Relaxed crystal structures

MgV2O6 (Pbcn), relaxed in HSE06:
{"group": "Pbcn", "cell": {"a": 13.532, "b": 5.575, "c": 4.789}, "sites": [["Mg", "4c", 0, 0.1871, 0.25], ["V", "8d", 0.1626, 0.3144, 0.7442], ["O", "8d", 0.0843, 0.1238, 0.6031], ["O", "8d", 0.0994, 0.402, 0.0432], ["O", "8d", 0.2469, 0.3597, 0.3993]]}

SrV2O6 (Pbcn), relaxed in HSE06:
{"group": "Pbcn", "cell": {"a": 14.473, "b": 6.1, "c": 5.039}, "sites": [["Sr", "4c", 0, 0.2442, 0.25], ["V", "8d", 0.1678, 0.3135, 0.7192], ["O", "8d", 0.0938, 0.1213, 0.6528], ["O", "8d", 0.1099, 0.4613, -0.0251], ["O", "8d", 0.2502, 0.3086, 0.4115]]}

CaV2O6 (Pbcn), relaxed in HSE06:
{"group": "Pbcn", "cell": {"a": 14.15, "b": 5.774, "c": 4.997}, "sites": [["Ca", "4c", 0, 0.2468, 0.25], ["V", "8d", 0.1658, 0.3108, 0.7001], ["O", "8d", 0.0918, 0.109, 0.6162], ["O", "8d", 0.1036, 0.4458, -0.0325], ["O", "8d", 0.2478, 0.3261, 0.3794]]}

SrNb2O6 (Pbcn), relaxed in HSE06:
{"group": "Pbcn", "cell": {"a": 15.394, "b": 5.958, "c": 5.279}, "sites": [["Sr", "4c", 0, 0.2317, 0.25], ["Nb", "8d", 0.1685, 0.3182, 0.6998], ["O", "8d", 0.0932, 0.1089, 0.6132], ["O", "8d", 0.1055, 0.4415, 0.9824], ["O", "8d", 0.2441, 0.3497, 0.3799]]}

MgSb2O6 (Pbcn), relaxed in HSE06:
{"group": "Pbcn", "cell": {"a": 14.044, "b": 5.655, "c": 5.106}, "sites": [["Mg", "4c", 0, 0.146, 0.25], ["Sb", "8d", 0.1604, 0.3322, 0.7311], ["O", "8d", 0.0808, 0.1119, 0.5766], ["O", "8d", 0.0967, 0.3936, 0.0626], ["O", "8d", 0.244, 0.3861, 0.4024]]}

CaSb2O6 (Pbcn), relaxed in HSE06:
{"group": "Pbcn", "cell": {"a": 15.038, "b": 5.789, "c": 5.249}, "sites": [["Ca", "4c", 0, 0.1794, 0.25], ["Sb", "8d", 0.1678, 0.3342, 0.7121], ["O", "8d", 0.0895, 0.1135, 0.5939], ["O", "8d", 0.107, 0.4119, 0.0291], ["O", "8d", 0.2436, 0.3764, 0.3814]]}

CaTa2O6 (Pbcn), relaxed in HSE06:
{"group": "Pbcn", "cell": {"a": 15.01, "b": 5.862, "c": 5.202}, "sites": [["Ca", "4c", 0, 0.2027, 0.25], ["Ta", "8d", 0.1662, 0.3229, 0.711], ["O", "8d", 0.0881, 0.1122, 0.6049], ["O", "8d", 0.1039, 0.4215, 0.017], ["O", "8d", 0.2433, 0.3609, 0.3871]]}
